Relaxed point defects in Zr4CN3 (R-3m)

Each is one defect in a periodic cell, named by the atoms that it adds and removes. Nearby atoms may have rearranged, and its site needn't be the most stable one. Unless it was free, the lattice is the bulk crystal's, which may come from another functional.

P in place of one Zr atom (C9N27PZr35), relaxed in r2SCAN:
72
Lattice="9.8 0 0 -4.9 -8.4871 0 13.0667 7.5441 -10.6716" pbc="T T T"
C 11.436 -0.949 -10.656
C 9.796 1.891 -10.656
C 13.075 1.89 -10.656
C 16.339 1.882 -10.662
C 14.699 4.721 -10.662
C 17.977 4.721 -10.661
C 21.235 4.849 -10.626
C 19.717 7.478 -10.626
C 22.76 7.482 -10.633
P 21.241 6.605 -9.987
Zr 11.437 0.945 -9.351
Zr 9.801 -1.904 -9.311
Zr 13.074 -1.899 -9.31
Zr 8.152 0.953 -9.311
Zr 14.721 0.95 -9.315
Zr 9.792 3.785 -9.31
Zr 13.083 3.786 -9.315
Zr 16.335 3.773 -9.345
N 9.796 -0.003 -7.959
N 13.079 -0.002 -7.954
N 11.437 2.84 -7.954
N 4.804 -2.884 -7.877
N 8.261 -2.883 -7.879
N 11.441 -2.84 -7.941
N 6.534 0.109 -7.879
N 8.161 2.841 -7.941
N 14.712 2.836 -7.93
Zr 6.537 -3.718 -6.695
Zr 4.949 -0.967 -6.695
Zr 8.129 -0.965 -6.703
Zr 3.242 -3.787 -6.607
Zr 9.837 -3.778 -6.612
Zr 11.432 -0.93 -6.636
Zr 6.546 1.921 -6.612
Zr 9.811 1.879 -6.636
Zr 13.056 1.88 -6.647
N 6.536 -1.885 -5.361
N 1.622 -4.722 -5.288
N 3.276 -1.87 -5.336
N 9.799 -1.883 -5.337
N 8.169 0.941 -5.337
N 14.692 0.95 -5.334
N 11.452 0.954 -5.326
N 9.819 3.772 -5.336
N 13.069 3.762 -5.334
Zr 0.019 -5.647 -3.981
Zr 3.261 -5.642 -4.005
Zr 1.644 -2.842 -4.005
Zr 4.915 -2.821 -4.032
Zr 8.151 -2.812 -4.047
Zr 6.541 -0.022 -4.047
Zr 9.808 0.004 -4.047
Zr 13.061 -0.002 -4.011
Zr 11.429 2.825 -4.011
N 3.274 -3.768 -2.698
N 6.539 -3.773 -2.716
N 9.797 -3.77 -2.708
N 4.901 -0.938 -2.716
N 8.171 -0.941 -2.725
N 11.439 -0.927 -2.712
N 6.533 1.882 -2.708
N 9.816 1.883 -2.712
N 13.061 1.883 -2.683
Zr 3.267 -7.511 -1.373
Zr 0.028 -1.902 -1.373
Zr 6.513 -1.898 -1.361
Zr -3.26 -7.541 -1.315
Zr -0.001 -7.54 -1.33
Zr -1.63 -4.718 -1.33
Zr 1.635 -4.714 -1.295
Zr 4.905 -4.714 -1.314
Zr 3.27 -1.883 -1.314

P in place of one C atom (C8N27PZr36), relaxed in r2SCAN:
72
Lattice="9.8 0 0 -4.9 -8.4871 0 13.0667 7.5441 -10.6716" pbc="T T T"
C 13.065 1.885 -10.67
C 11.427 4.707 -10.67
C 19.59 7.543 -10.67
Zr 11.435 0.944 -9.343
Zr 14.697 0.946 -9.343
Zr 17.968 1.068 -9.26
Zr 13.068 3.768 -9.343
Zr 16.33 3.77 -9.349
Zr 19.604 3.768 -9.35
Zr 14.809 6.54 -9.26
Zr 21.128 6.54 -9.262
Zr 17.965 6.606 -9.35
N 13.067 0 -7.955
N 11.433 2.83 -7.955
N 14.7 2.829 -7.951
N 4.88 -2.841 -7.936
N 8.164 -2.842 -7.942
N 11.455 -2.843 -7.933
N 6.521 0.004 -7.942
N 9.809 0.005 -7.945
N 8.165 2.855 -7.933
Zr 3.269 -3.77 -6.648
Zr 6.539 -3.78 -6.621
Zr 9.792 -3.778 -6.631
Zr 4.896 -0.934 -6.621
Zr 8.17 -0.941 -6.642
Zr 11.437 -0.93 -6.625
Zr 6.524 1.882 -6.631
Zr 9.814 1.883 -6.625
Zr 13.064 1.884 -6.648
N 4.895 -4.707 -5.331
N 3.27 -1.895 -5.331
N 6.528 -1.889 -5.343
N 9.803 -1.89 -5.336
N 8.164 0.947 -5.336
N 11.439 0.946 -5.328
N 14.696 0.952 -5.34
N 6.533 3.772 -5.336
N 13.072 3.764 -5.34
Zr 13.07 -0.009 -4.051
Zr 11.428 2.837 -4.051
Zr 4.903 -2.827 -4.024
Zr 8.153 -2.826 -4.047
Zr 11.442 -2.825 -4.041
Zr 6.529 -0.013 -4.047
Zr 9.796 -0.002 -4.03
Zr 8.175 2.835 -4.041
Zr 14.697 2.827 -4.023
N 3.267 -3.772 -2.72
N 6.533 -3.773 -2.717
N 9.801 -3.798 -2.739
N 4.899 -0.943 -2.717
N 8.158 -0.948 -2.726
N 11.446 -0.947 -2.729
N 6.512 1.9 -2.739
N 9.802 1.899 -2.729
N 13.087 1.898 -2.736
Zr -3.162 -7.483 -1.41
Zr 3.158 -7.483 -1.411
Zr -0.001 -2.011 -1.411
Zr 0.002 -7.549 -1.322
Zr -1.637 -4.711 -1.322
Zr 1.636 -4.713 -1.323
Zr 4.898 -4.711 -1.328
Zr 3.269 -1.889 -1.328
Zr 6.531 -1.887 -1.328
C -3.26 -5.65 -0.001
C 3.263 -5.652 0
C 1.637 -2.835 0
C 4.901 -2.828 -0.002
P 0 0 0
C 3.277 0.001 -0.001

P in place of one N atom (C9N26PZr36), relaxed in r2SCAN:
72
Lattice="9.8 0 0 -4.9 -8.4871 0 13.0667 7.5441 -10.6716" pbc="T T T"
C 11.433 -0.939 -10.669
C 9.803 1.883 -10.669
C 8.179 -0.936 -10.644
C 14.689 -0.935 -10.646
C 16.334 1.913 -10.638
C 11.435 4.702 -10.646
C 14.724 4.702 -10.638
C 17.941 4.7 -10.638
Zr 11.434 0.943 -9.352
Zr 9.806 -1.882 -9.33
Zr 13.063 -1.885 -9.332
Zr 8.174 0.946 -9.33
Zr 14.694 0.945 -9.333
Zr 9.799 3.768 -9.332
Zr 13.065 3.766 -9.333
Zr 16.336 3.773 -9.32
Zr 21.233 6.601 -9.343
N 4.9 -2.829 -7.952
N 8.165 -2.825 -7.954
N 6.536 -0.004 -7.954
N 9.801 0 -7.959
N 13.061 -0.004 -7.969
N 11.427 2.826 -7.969
N 14.699 2.829 -7.961
N 11.436 -2.823 -7.947
N 8.173 2.828 -7.947
Zr 6.53 -3.776 -6.655
Zr 9.807 -3.778 -6.655
Zr 4.895 -0.944 -6.655
Zr 11.439 -0.942 -6.653
Zr 6.532 1.895 -6.655
Zr 9.804 1.891 -6.653
Zr 13.068 1.887 -6.654
Zr 3.264 -3.774 -6.64
Zr 8.168 -0.942 -6.636
N 6.517 -1.895 -5.366
N 9.814 -1.897 -5.365
N 8.164 0.961 -5.365
N 11.473 0.966 -5.38
N 14.662 0.965 -5.38
N 13.067 3.729 -5.38
N 1.639 -4.712 -5.334
N 4.894 -4.709 -5.34
N 3.269 -1.894 -5.34
Zr 8.163 -2.945 -4.11
Zr 6.431 0.055 -4.11
Zr 9.9 0.058 -4.107
Zr 4.905 -2.826 -4.027
Zr 11.429 -2.823 -4.032
Zr 13.064 -0.003 -4.036
Zr 8.169 2.822 -4.032
Zr 11.429 2.828 -4.036
Zr 14.699 2.829 -4.037
N 4.915 -6.571 -2.709
N 3.266 -3.773 -2.72
N 6.517 -3.801 -2.713
N 9.819 -3.801 -2.714
N 1.667 -0.945 -2.709
N 4.867 -0.943 -2.713
P 8.166 -0.943 -2.7
N 6.517 1.917 -2.714
N 13.068 1.887 -2.715
Zr -3.268 -7.545 -1.325
Zr 0.001 -7.547 -1.321
Zr 3.267 -7.447 -1.253
Zr -1.635 -4.712 -1.321
Zr 1.632 -4.716 -1.319
Zr 4.901 -4.715 -1.32
Zr 0.085 -1.934 -1.253
Zr 3.267 -1.885 -1.32
Zr 6.45 -1.934 -1.253
C -0.003 -5.66 0
